Relaxed point defects in Ga4Mg5Li2Te12 (I-4)

Each is one defect in a periodic cell, named by the atoms that it adds and removes. Nearby atoms may have rearranged, and its site needn't be the most stable one. Unless it was free, the lattice is the bulk crystal's, which may come from another functional.

Ga in place of one Te atom (Ga17Li8Mg20Te47, charge +1), relaxed in r2SCAN:
92
Lattice="-12.5994 0 0 -6.2997 -12.5994 0 3.1499 3.1499 18.5874" pbc="T T T"
Ga -12.554 -6.321 0.027
Ga -6.425 -6.327 0.04
Ga -5.262 -10.305 0.846
Te -1.358 -1.519 1.22
Te -11.074 -10.905 1.301
Te -4.766 -4.666 1.273
Te -11.028 -4.572 1.297
Te -7.806 -1.806 1.27
Te -14.113 -8.003 1.351
Te -7.942 -7.956 1.403
Ga -12.548 -3.062 2.834
Mg -3.042 0.061 2.836
Ga -12.544 -9.435 2.914
Ga -6.109 -9.179 2.912
Mg -3.076 -6.24 2.902
Ga -6.224 -3.197 2.891
Mg -9.5 -6.223 2.977
Mg -8.91 -0.427 3.332
Te -7.641 -10.864 4.349
Te -14.054 -4.548 4.41
Te -4.758 -1.588 4.39
Te -14.077 -10.871 4.524
Te -11.091 -7.936 4.509
Te -7.781 -4.61 4.492
Te -11.093 -1.579 4.494
Te -4.732 -7.736 4.583
Li -12.648 -6.273 6.034
Mg -9.352 -9.468 6.074
Mg -3.15 -3.105 6.099
Li -6.247 0.018 6.085
Li -0.021 0.077 6.072
Mg -15.792 -9.399 6.187
Li -6.34 -6.216 6.17
Mg -9.473 -3.147 6.166
Te -17.296 -11.122 7.747
Te -10.924 -11.113 7.697
Te -7.898 -7.789 7.749
Te -14.214 -7.739 7.74
Te -11 -4.861 7.699
Te -4.66 -4.778 7.74
Te -7.913 -1.45 7.712
Te -1.607 -1.451 7.704
Mg -12.593 -9.462 9.258
Mg -6.302 -9.465 9.346
Ga -9.464 -6.319 9.278
Ga -3.151 -6.275 9.308
Mg -12.6 -3.157 9.259
Mg -6.31 -3.137 9.304
Ga -9.455 -0.001 9.298
Ga -3.143 -0.005 9.291
Te -10.935 -7.847 10.841
Te -8.019 -4.763 10.838
Te -10.921 -1.566 10.849
Te -7.976 1.53 10.844
Te -4.624 -7.815 10.876
Te -1.664 -4.751 10.867
Te -4.622 -1.528 10.862
Te -1.664 1.474 10.897
Mg -12.62 -6.335 12.446
Mg -6.367 -6.313 12.44
Li -15.786 -9.497 12.492
Li -9.476 -9.482 12.451
Li -9.495 -3.192 12.528
Li -3.155 -3.154 12.497
Mg -0.035 -0.126 12.5
Mg -6.328 -0.021 12.462
Te -4.845 -4.632 14.047
Te -14.127 -7.999 14.081
Te -7.916 -7.959 14.082
Te -7.873 -1.66 14.111
Te -4.759 1.613 14.081
Te 1.453 1.6 14.094
Te -11.09 -4.748 14.179
Te -1.505 -1.805 14.236
Ga -12.59 -9.504 15.608
Ga -6.404 -9.49 15.585
Mg -3.271 -6.367 15.561
Ga -6.35 -3.169 15.638
Mg -9.525 -0.031 15.695
Mg -3.152 -0.043 15.69
Mg -9.472 -6.37 15.788
Ga -12.543 -3.288 15.771
Te -4.968 -7.926 17.134
Te -4.884 -1.64 17.222
Te -7.744 1.583 17.189
Te -11.261 -7.962 17.329
Te -7.732 -4.715 17.279
Te -11.183 -1.679 17.346
Te -1.48 1.595 17.258
Te -1.638 -4.916 17.399
Ga -15.606 -9.262 18.346
Ga -3.167 3.137 18.581

Ga in place of one Te atom (Ga17Li8Mg20Te47, charge +3), relaxed in r2SCAN:
92
Lattice="-12.5994 0 0 -6.2997 -12.5994 0 3.1499 3.1499 18.5874" pbc="T T T"
Ga -6.315 -0.022 0.052
Te -17.465 -11.095 1.182
Te -8.034 -7.96 1.2
Te -11.137 -10.852 1.375
Te -14.097 -7.808 1.35
Te -11.019 -4.546 1.375
Te -7.85 -1.753 1.355
Te -4.95 -4.797 1.461
Te -1.531 -1.774 1.491
Mg -14.752 -4.878 1.64
Ga -4.442 -7.755 1.895
Ga -6.618 -9.703 2.48
Mg -9.465 -0.032 2.885
Mg -3.233 0.026 2.947
Ga -12.63 -9.363 2.978
Mg -9.502 -6.281 2.976
Ga -6.369 -3.125 3.044
Ga -12.463 -3.087 3.113
Te -14.268 -10.834 4.417
Te -14.138 -4.651 4.375
Te -7.761 -10.902 4.464
Te -11.126 -7.909 4.537
Te -4.85 -1.614 4.538
Te -7.776 -4.748 4.55
Te -10.964 -1.605 4.606
Li -6.411 0.078 6.047
Li -12.649 -6.248 6.059
Mg -3.133 -3.14 6.131
Li 0.018 -0.002 6.088
Mg -9.486 -9.444 6.181
Li -6.353 -6.235 6.314
Mg -9.379 -3.21 6.262
Mg -15.38 -9.755 6.668
Te -11.014 -11.144 7.738
Te -1.608 -1.462 7.719
Te -17.333 -11.188 7.843
Te -7.923 -7.831 7.793
Te -14.126 -7.699 7.849
Te -10.988 -4.869 7.76
Te -4.614 -4.837 7.767
Te -7.889 -1.452 7.787
Mg -12.609 -3.165 9.3
Mg -6.27 -3.163 9.334
Ga -3.164 -0.027 9.303
Mg -12.527 -9.451 9.407
Mg -6.317 -9.466 9.415
Ga -9.452 -6.315 9.351
Ga -3.147 -6.293 9.411
Ga -9.458 -0.071 9.4
Te -4.613 -7.848 10.933
Te -7.964 -4.783 10.884
Te -1.66 -4.75 10.927
Te -10.943 -1.602 10.923
Te -4.595 -1.558 10.897
Te -7.993 1.53 10.897
Te -1.712 1.483 10.904
Te -10.884 -7.824 10.964
Mg -12.622 -6.314 12.527
Mg -6.314 -6.319 12.514
Li -9.508 -3.26 12.525
Mg -0.034 -0.06 12.489
Mg -6.298 -0.018 12.455
Li -15.753 -9.474 12.563
Li -9.43 -9.479 12.554
Li -3.132 -3.155 12.561
Te -7.866 -1.703 14.035
Te -4.804 1.649 14.124
Te 1.457 1.632 14.122
Te -14.139 -7.968 14.188
Te -7.844 -7.969 14.174
Te -11.121 -4.684 14.24
Te -4.746 -4.686 14.157
Te -1.525 -1.678 14.228
Ga -6.323 -3.149 15.569
Mg -9.427 0.016 15.585
Ga -12.602 -9.472 15.688
Ga -6.374 -9.517 15.687
Ga -12.607 -3.161 15.748
Mg -3.158 0.054 15.71
Mg -9.487 -6.369 15.767
Mg -3.222 -6.41 15.762
Te -7.669 -4.734 17.22
Te -5.008 -1.507 17.186
Te -7.718 1.485 17.231
Te -11.193 -7.955 17.346
Te -4.918 -8.034 17.314
Te -11.069 -1.623 17.307
Te -1.547 -4.657 17.399
Te -1.456 1.565 17.364
Ga -3.368 -3.061 18.412
Ga -9.536 2.913 18.443
Ga -9.26 -3.156 18.516

Ga in place of one Te atom (Ga17Li8Mg20Te47, charge -1), relaxed in r2SCAN:
92
Lattice="-12.5994 0 0 -6.2997 -12.5994 0 3.1499 3.1499 18.5874" pbc="T T T"
Ga -12.608 -6.31 0.013
Ga -6.32 -0.01 0.007
Ga -18.808 -12.465 0.056
Te -1.545 -1.708 1.242
Te -11.069 -10.902 1.315
Te -7.871 -7.925 1.319
Te -11.077 -4.583 1.31
Te -4.732 -4.613 1.295
Te -7.795 -1.755 1.332
Te -14.133 -8.013 1.364
Ga -17.387 -11.244 1.681
Ga -6.102 -9.41 2.689
Ga -12.548 -9.431 2.943
Mg -3.136 -6.282 2.934
Mg -9.43 -6.235 2.89
Ga -6.227 -3.164 2.908
Ga -12.616 -3.087 2.87
Mg -9.221 0.026 2.942
Mg -3.07 0.013 2.856
Te -7.73 -10.911 4.363
Te -11.078 -1.594 4.435
Te -4.749 -1.616 4.449
Te -11.047 -7.899 4.476
Te -4.817 -7.837 4.495
Te -14.056 -4.634 4.466
Te -7.773 -4.624 4.483
Te -13.973 -10.913 4.59
Mg -9.383 -9.486 6.048
Li -0.023 0.035 6.006
Mg -15.781 -9.39 6.071
Li -12.602 -6.307 6.064
Li -6.302 -6.258 6.104
Mg -9.471 -3.119 6.089
Mg -3.124 -3.139 6.104
Li -6.225 -0.043 6.114
Te -17.287 -11.11 7.695
Te -10.945 -11.111 7.717
Te -14.238 -7.754 7.729
Te -7.914 -7.78 7.716
Te -10.984 -4.82 7.7
Te -4.676 -4.785 7.739
Te -7.928 -1.465 7.722
Te -1.599 -1.454 7.717
Mg -12.611 -9.452 9.261
Mg -6.294 -9.448 9.288
Ga -9.459 -6.306 9.26
Ga -3.156 -6.276 9.297
Mg -12.6 -3.15 9.276
Mg -6.313 -3.133 9.301
Ga -9.466 0.019 9.27
Ga -3.136 0.011 9.287
Te -10.943 -7.826 10.832
Te -8.002 -4.769 10.841
Te -10.928 -1.531 10.845
Te -7.99 1.541 10.844
Te -4.636 -7.813 10.862
Te -1.676 -4.753 10.868
Te -4.626 -1.514 10.856
Te -1.664 1.526 10.867
Li -15.774 -9.457 12.506
Li -9.479 -9.452 12.462
Mg -12.623 -6.324 12.469
Mg -6.348 -6.303 12.47
Li -9.49 -3.18 12.5
Li -3.174 -3.151 12.505
Mg -6.325 -0.001 12.464
Mg -0.017 -0.037 12.479
Te -14.14 -7.961 14.113
Te -7.899 -7.944 14.09
Te -11.109 -4.682 14.127
Te -4.817 -4.65 14.095
Te -7.852 -1.671 14.078
Te -1.527 -1.693 14.135
Te 1.473 1.646 14.095
Te -4.8 1.664 14.077
Ga -6.338 -9.418 15.64
Ga -12.655 -9.509 15.675
Mg -9.516 -6.337 15.747
Mg -3.215 -6.33 15.687
Ga -12.627 -3.214 15.705
Ga -6.332 -3.15 15.657
Mg -9.487 -0.012 15.67
Mg -3.174 0.008 15.66
Te -4.897 -7.93 17.23
Te -4.883 -1.585 17.226
Te -7.8 1.566 17.216
Te -1.482 1.626 17.226
Te -11.253 -7.951 17.321
Te -7.772 -4.697 17.255
Te -1.52 -4.735 17.296
Te -11.176 -1.649 17.258
Ga -3.202 -3.123 18.585

Ga in place of one Te atom (Ga17Li8Mg20Te47, charge -3), relaxed in r2SCAN:
92
Lattice="-12.5994 0 0 -6.2997 -12.5994 0 3.1499 3.1499 18.5874" pbc="T T T"
Ga -6.305 -6.281 -0.001
Ga -12.678 -12.588 0.052
Ga -0.037 -0.006 0.062
Te -11.069 -4.688 1.191
Te -11.048 -10.899 1.262
Te -14.125 -8.01 1.305
Te -7.824 -7.977 1.324
Te -4.823 -4.548 1.339
Te -17.354 -10.923 1.406
Te -1.455 -1.711 1.376
Te -7.955 -1.607 1.457
Mg -9.471 -6.215 2.812
Mg -3.126 -0.04 2.8
Ga -12.528 -9.404 2.882
Ga -6.27 -9.393 2.94
Mg -3.04 -6.179 2.888
Ga -6.36 -3.097 2.959
Ga -12.041 -2.795 3.173
Mg -9.52 0.107 3.23
Te -7.923 -10.867 4.391
Te -11.089 -7.829 4.434
Te -4.775 -7.811 4.417
Te -14.04 -4.53 4.412
Te -13.961 -10.828 4.497
Te -7.964 -4.516 4.495
Te -4.791 -1.605 4.462
Te -10.948 -0.699 5.491
Li -6.408 -6.255 6.021
Li -12.637 -6.18 6.008
Mg -15.718 -9.376 6.092
Mg -9.525 -9.383 6.104
Mg -3.158 -3.224 6.075
Li -6.322 -0.022 6.121
Mg -9.431 -2.884 6.31
Li -0.511 0.493 6.523
Ga -17.021 -11.18 7.371
Te -7.919 -7.813 7.716
Te -14.103 -7.745 7.702
Te -4.679 -4.904 7.724
Te -10.965 -4.783 7.712
Te -10.96 -11.143 7.751
Te -1.709 -1.548 7.795
Te -7.667 -1.562 7.91
Mg -6.271 -9.893 8.876
Ga -9.531 0.1 9.047
Ga -3.151 -6.426 9.244
Ga -9.448 -6.318 9.246
Mg -12.642 -9.517 9.316
Mg -12.591 -3.165 9.345
Mg -6.2 -3.279 9.412
Ga -3.19 -0.06 9.36
Te -4.68 -8.06 10.652
Te -10.924 -7.858 10.833
Te -1.728 -4.844 10.844
Te -10.874 -1.594 10.849
Te -7.968 -4.872 10.911
Te -7.988 1.496 10.879
Te -1.667 1.484 10.855
Te -4.611 -1.572 10.987
Mg -6.238 -6.492 12.352
Mg -12.613 -6.342 12.424
Mg 0.051 -0.077 12.405
Li -15.782 -9.493 12.462
Li -9.459 -9.504 12.457
Li -9.462 -3.198 12.495
Li -3.104 -3.206 12.537
Mg -6.348 0.004 12.471
Te -4.8 -4.73 14.032
Te -14.141 -7.97 14.082
Te -7.794 -8.042 14.071
Te -11.104 -4.704 14.098
Te -7.837 -1.68 14.126
Te -1.495 -1.67 14.108
Te -4.794 1.638 14.115
Te 1.507 1.593 14.143
Mg -9.443 -6.379 15.617
Ga -6.307 -3.221 15.621
Ga -12.631 -9.468 15.659
Ga -6.305 -9.496 15.698
Mg -3.15 -6.306 15.663
Ga -12.589 -3.173 15.666
Mg -9.447 -0.03 15.748
Mg -3.136 -0.011 15.668
Te -11.18 -7.91 17.231
Te -4.829 -7.917 17.235
Te -7.725 -4.813 17.166
Te -4.84 -1.651 17.186
Te -1.465 -4.696 17.26
Te -11.142 -1.68 17.27
Te -7.754 1.628 17.282
Te -1.505 1.608 17.306
Ga -9.379 -3.237 18.546

Ga in place of one Te atom (Ga17Li8Mg20Te47, charge +2, atomic moments summing to 0.6 μB), relaxed in r2SCAN:
92
Lattice="-12.5994 0 0 -6.2997 -12.5994 0 3.1499 3.1499 18.5874" pbc="T T T"
Ga -12.549 -6.324 0.026
Ga -6.4 -6.297 0.007
Ga -6.328 -0.005 0.003
Ga -5.347 -10.182 0.715
Te -11.082 -10.895 1.296
Te -14.11 -8.005 1.342
Te -7.945 -7.973 1.331
Te -4.767 -4.657 1.273
Te -11.021 -4.569 1.287
Te -7.815 -1.802 1.271
Te -1.384 -1.531 1.276
Mg -3.116 0.056 2.85
Ga -12.552 -9.437 2.92
Mg -3.062 -6.229 2.872
Ga -6.239 -3.199 2.892
Ga -12.526 -3.098 2.864
Ga -6.28 -9.156 2.991
Mg -9.509 -6.226 2.975
Mg -8.911 -0.423 3.336
Te -7.678 -10.9 4.37
Te -14.055 -4.565 4.419
Te -4.776 -1.608 4.408
Te -14.068 -10.877 4.532
Te -11.081 -7.943 4.499
Te -4.712 -7.797 4.521
Te -7.778 -4.636 4.482
Te -11.088 -1.591 4.498
Li -12.637 -6.285 6.038
Mg -9.379 -9.458 6.119
Li -6.334 -6.251 6.146
Mg -3.146 -3.11 6.114
Li -6.25 0.011 6.098
Li -0.004 0.056 6.095
Mg -15.78 -9.429 6.213
Mg -9.466 -3.166 6.174
Te -10.932 -11.125 7.708
Te -14.212 -7.743 7.736
Te -10.999 -4.87 7.703
Te -4.66 -4.804 7.722
Te -7.914 -1.458 7.708
Te -1.607 -1.451 7.71
Te -17.297 -11.131 7.76
Te -7.889 -7.788 7.75
Mg -12.591 -9.461 9.267
Ga -9.461 -6.317 9.283
Ga -3.15 -6.283 9.307
Mg -12.596 -3.158 9.262
Mg -6.307 -3.149 9.29
Ga -9.448 -0.012 9.304
Ga -3.141 -0.008 9.299
Mg -6.302 -9.469 9.354
Te -10.921 -7.851 10.847
Te -8.013 -4.762 10.839
Te -7.972 1.525 10.846
Te -4.619 -7.821 10.878
Te -1.668 -4.751 10.862
Te -10.917 -1.569 10.856
Te -4.622 -1.538 10.857
Te -1.671 1.478 10.905
Mg -12.612 -6.326 12.427
Mg -6.358 -6.311 12.429
Li -15.78 -9.5 12.484
Li -9.461 -9.473 12.47
Li -9.474 -3.177 12.526
Li -3.151 -3.153 12.488
Mg -0.028 -0.115 12.488
Mg -6.311 -0.014 12.454
Te -4.846 -4.622 14.041
Te -14.123 -7.993 14.068
Te -7.886 -7.948 14.114
Te -7.858 -1.638 14.126
Te -4.751 1.622 14.1
Te 1.468 1.603 14.108
Te -11.064 -4.747 14.167
Te -1.502 -1.794 14.23
Mg -3.251 -6.346 15.522
Ga -12.58 -9.471 15.6
Ga -6.403 -9.516 15.589
Ga -6.34 -3.16 15.634
Ga -12.486 -3.238 15.718
Mg -9.512 -0.025 15.707
Mg -3.136 -0.029 15.698
Mg -9.467 -6.363 15.802
Te -4.945 -7.895 17.142
Te -4.882 -1.623 17.224
Te -7.725 1.614 17.218
Te -11.265 -7.947 17.336
Te -7.723 -4.704 17.277
Te -1.47 1.606 17.286
Te -1.629 -4.886 17.366
Te -11.169 -1.664 17.353
Ga -15.725 -9.369 18.329

Ga in place of one Te atom (Ga17Li8Mg20Te47, charge -2, atomic moments summing to 0.4 μB), relaxed in r2SCAN:
92
Lattice="-12.5994 0 0 -6.2997 -12.5994 0 3.1499 3.1499 18.5874" pbc="T T T"
Ga -12.687 -12.579 0.037
Ga -0.049 -0.017 0.046
Te -11.074 -4.654 1.212
Te -11.093 -10.888 1.299
Te -14.15 -8.004 1.309
Te -7.846 -7.967 1.297
Te -4.817 -4.555 1.343
Te -17.368 -10.915 1.376
Te -1.466 -1.725 1.368
Te -7.949 -1.624 1.43
Mg -9.477 -6.209 2.805
Mg -3.153 -0.055 2.78
Ga -12.564 -9.371 2.908
Ga -6.306 -9.401 2.892
Mg -3.057 -6.187 2.897
Ga -6.355 -3.099 2.949
Mg -9.495 0.117 3.145
Ga -12.097 -2.817 3.186
Te -7.954 -10.859 4.36
Te -11.107 -7.808 4.442
Te -4.835 -7.824 4.409
Te -14.053 -4.561 4.437
Te -14.004 -10.836 4.519
Te -7.963 -4.515 4.483
Te -4.8 -1.607 4.467
Te -10.87 -0.679 5.465
Li -12.682 -6.229 6.046
Li -6.4 -6.211 6.017
Mg -15.842 -9.392 6.052
Mg -9.549 -9.382 6.084
Mg -3.155 -3.212 6.074
Li -6.322 -0.029 6.119
Mg -9.422 -2.917 6.303
Li -0.514 0.445 6.383
Ga -10.735 1.249 7.507
Te -10.959 -11.148 7.741
Te -14.186 -7.844 7.699
Te -7.923 -7.786 7.666
Te -4.665 -4.897 7.728
Te -10.966 -4.813 7.707
Te -1.672 -1.536 7.779
Te -7.644 -1.598 7.914
Mg -6.19 -9.68 8.9
Ga -3.136 -6.409 9.247
Ga -9.44 -0.02 9.152
Mg -12.628 -9.535 9.323
Ga -9.441 -6.321 9.256
Mg -12.576 -3.176 9.331
Ga -3.156 -0.04 9.339
Mg -6.157 -3.283 9.447
Te -4.654 -8.014 10.7
Te -10.915 -7.867 10.826
Te -1.699 -4.845 10.832
Te -1.575 1.521 10.762
Te -7.964 -4.87 10.905
Te -10.866 -1.609 10.866
Te -7.974 1.471 10.894
Te -4.563 -1.546 10.983
Li -9.416 -9.521 12.426
Mg -6.259 -6.471 12.399
Mg -12.598 -6.344 12.438
Mg 0.056 -0.052 12.412
Li -15.77 -9.505 12.48
Li -9.441 -3.206 12.513
Li -3.089 -3.218 12.535
Mg -6.319 -0.013 12.499
Te -4.8 -4.716 14.042
Te -14.141 -7.97 14.079
Te -7.815 -8.038 14.083
Te -11.1 -4.69 14.101
Te -7.833 -1.683 14.131
Te -1.495 -1.66 14.094
Te 1.506 1.605 14.148
Te -4.777 1.652 14.105
Mg -9.448 -6.361 15.634
Ga -6.306 -3.213 15.638
Ga -12.625 -9.461 15.654
Ga -6.315 -9.489 15.703
Mg -3.156 -6.31 15.67
Ga -12.59 -3.16 15.663
Mg -9.448 -0.028 15.748
Mg -3.135 -0.007 15.67
Te -11.192 -7.898 17.234
Te -4.849 -7.914 17.246
Te -7.738 -4.788 17.189
Te -4.845 -1.636 17.196
Te -1.463 -4.69 17.252
Te -11.148 -1.67 17.276
Te -7.75 1.63 17.274
Te -1.505 1.613 17.314
Ga -9.39 -3.211 18.57
Ga -3.153 -3.126 18.575

Ga in place of one Li atom (Ga17Li7Mg20Te48, charge +2), relaxed in r2SCAN:
92
Lattice="-12.5994 0 0 -6.2997 -12.5994 0 3.1499 3.1499 18.5874" pbc="T T T"
Te -17.357 -10.91 1.316
Te -11.044 -10.896 1.312
Te -14.11 -7.997 1.316
Te -7.848 -8.047 1.338
Te -4.787 -4.603 1.314
Te -11.057 -4.55 1.34
Te -7.858 -1.705 1.314
Te -1.544 -1.685 1.312
Mg -3.149 -6.3 2.848
Ga -12.574 -9.447 2.89
Ga -6.219 -9.416 2.887
Mg -9.45 -6.298 2.872
Ga -12.683 -3.178 2.888
Ga -6.323 -3.155 2.889
Mg -3.206 -0.057 2.859
Mg -9.394 0.059 2.861
Te -14.064 -10.963 4.467
Te -7.767 -11.014 4.528
Te -11.046 -7.973 4.453
Te -4.818 -7.887 4.481
Te -14.078 -4.714 4.48
Te -7.85 -4.628 4.454
Te -11.129 -1.585 4.534
Te -4.832 -1.637 4.464
Mg -15.73 -9.421 6.023
Mg -3.171 -3.182 6.022
Li -12.583 -6.382 6.068
Li -6.315 -6.225 6.068
Li -6.3 -0.004 6.069
Ga -0.004 -0.002 6.086
Mg -9.455 -9.418 6.195
Mg -9.442 -3.186 6.195
Te -17.314 -11.156 7.664
Te -10.999 -11.122 7.715
Te -14.251 -7.808 7.719
Te -7.901 -7.727 7.716
Te -10.992 -4.883 7.714
Te -4.649 -4.795 7.717
Te -7.899 -1.484 7.72
Te -1.585 -1.451 7.667
Mg -12.619 -9.443 9.307
Mg -6.35 -9.391 9.305
Ga -9.447 -6.304 9.329
Ga -3.152 -6.303 9.286
Mg -12.545 -3.218 9.301
Mg -6.28 -3.165 9.31
Ga -9.432 -0.108 9.324
Ga -3.168 0.101 9.323
Te -4.617 -7.843 10.844
Te -1.683 -4.764 10.839
Te -4.573 -1.521 10.83
Te -8.023 1.513 10.829
Te -10.928 -7.842 10.868
Te -7.969 -4.767 10.87
Te -10.954 -1.555 10.868
Te -1.647 1.55 10.869
Li -15.758 -9.455 12.519
Li -9.457 -9.445 12.534
Mg -12.595 -6.288 12.483
Mg -6.298 -6.316 12.486
Li -9.442 -3.161 12.531
Li -3.138 -3.154 12.521
Mg -6.295 -0.002 12.458
Mg -0.005 -0.008 12.523
Te -14.116 -7.954 14.102
Te -7.822 -7.952 14.132
Te -4.78 -4.651 14.109
Te -11.082 -4.642 14.131
Te -7.804 -1.651 14.106
Te -1.524 -1.663 14.137
Te -4.785 1.639 14.116
Te 1.517 1.655 14.125
Ga -6.309 -9.455 15.675
Ga -12.597 -9.447 15.654
Mg -9.446 -6.289 15.714
Mg -3.144 -6.3 15.686
Ga -12.598 -3.154 15.689
Ga -6.295 -3.154 15.662
Mg -9.442 -0.006 15.689
Mg -3.16 -0.01 15.716
Te -11.16 -7.915 17.266
Te -4.862 -7.907 17.26
Te -7.734 -4.671 17.281
Te -1.435 -4.707 17.279
Te -11.157 -1.599 17.273
Te -4.867 -1.631 17.285
Te -7.734 1.609 17.257
Te -1.447 1.607 17.278
Ga -15.747 -9.448 18.532
Ga -9.453 -9.449 18.571
Ga -3.155 -3.18 18.572
Ga -9.443 -3.124 18.574

Ga in place of one Mg atom (Ga17Li8Mg19Te48, charge -1), relaxed in r2SCAN:
92
Lattice="-12.5994 0 0 -6.2997 -12.5994 0 3.1499 3.1499 18.5874" pbc="T T T"
Te -17.354 -10.912 1.349
Te -11.085 -10.869 1.342
Te -14.143 -7.986 1.34
Te -7.815 -8.024 1.344
Te -11.059 -4.593 1.309
Te -4.78 -4.598 1.298
Te -7.827 -1.702 1.299
Te -1.528 -1.705 1.314
Ga -6.305 -9.477 2.938
Ga -12.597 -9.42 2.937
Mg -9.434 -6.294 2.86
Mg -3.171 -6.286 2.886
Ga -12.592 -3.15 2.913
Ga -6.301 -3.148 2.897
Mg -9.425 -0.01 2.893
Mg -3.168 -0.006 2.851
Te -14.096 -10.956 4.484
Te -7.822 -11 4.477
Te -11.086 -7.898 4.481
Te -4.803 -7.934 4.477
Te -14.112 -4.668 4.474
Te -7.793 -4.668 4.463
Te -11.082 -1.627 4.476
Te -4.804 -1.632 4.459
Mg -15.754 -9.446 6.119
Mg -9.451 -9.446 6.11
Li -12.609 -6.288 6.08
Li -6.3 -6.301 6.074
Mg -9.438 -3.144 6.11
Mg -3.158 -3.15 6.11
Li -6.292 0.003 6.069
Li -0.005 -0.014 6.071
Te -17.297 -11.126 7.707
Te -10.978 -11.125 7.728
Te -14.207 -7.785 7.73
Te -7.922 -7.77 7.723
Te -10.984 -4.81 7.719
Te -4.681 -4.83 7.724
Te -7.902 -1.472 7.715
Te -1.626 -1.478 7.728
Mg -12.595 -9.461 9.312
Mg -6.309 -9.455 9.29
Ga -9.458 -6.289 9.29
Ga -3.145 -6.309 9.291
Mg -12.606 -3.146 9.305
Mg -6.293 -3.147 9.294
Ga -9.454 0.001 9.278
Ga -3.151 -0.001 9.3
Te -10.918 -1.53 10.85
Te -10.915 -7.83 10.856
Te -4.631 -7.836 10.854
Te -7.966 -4.77 10.856
Te -1.685 -4.772 10.859
Te -4.628 -1.525 10.868
Te -7.989 1.524 10.854
Te -1.668 1.52 10.868
Li -15.751 -9.449 12.509
Li -9.44 -9.439 12.497
Mg -12.598 -6.301 12.467
Mg -6.298 -6.304 12.481
Li -9.446 -3.151 12.504
Li -3.153 -3.157 12.503
Mg -6.323 0.006 12.482
Mg 0.023 -0.012 12.489
Te -1.427 -1.752 14.038
Te -4.881 1.762 14.017
Te -7.788 -7.979 14.12
Te -14.179 -7.883 14.101
Te -11.022 -4.711 14.1
Te -4.811 -4.624 14.116
Te -7.825 -1.667 14.131
Te 1.525 1.666 14.133
Ga -12.654 -9.414 15.61
Ga -12.547 -3.183 15.619
Ga -6.245 -9.402 15.718
Mg -9.457 -6.377 15.693
Mg -3.144 -6.22 15.696
Ga -6.352 -3.198 15.713
Mg -9.447 0.002 15.695
Ga -3.149 0.015 15.75
Te -11.142 -1.63 17.247
Te -7.753 1.636 17.244
Te -11.178 -7.936 17.256
Te -4.8 -7.836 17.274
Te -7.797 -4.764 17.269
Te -1.421 -4.669 17.262
Te -5.004 -1.712 17.378
Te -1.282 1.721 17.395
Ga -9.426 -9.437 18.569
Ga -3.148 -9.433 18.578
Ga -9.445 -3.163 18.577
Ga -3.176 -3.162 18.565
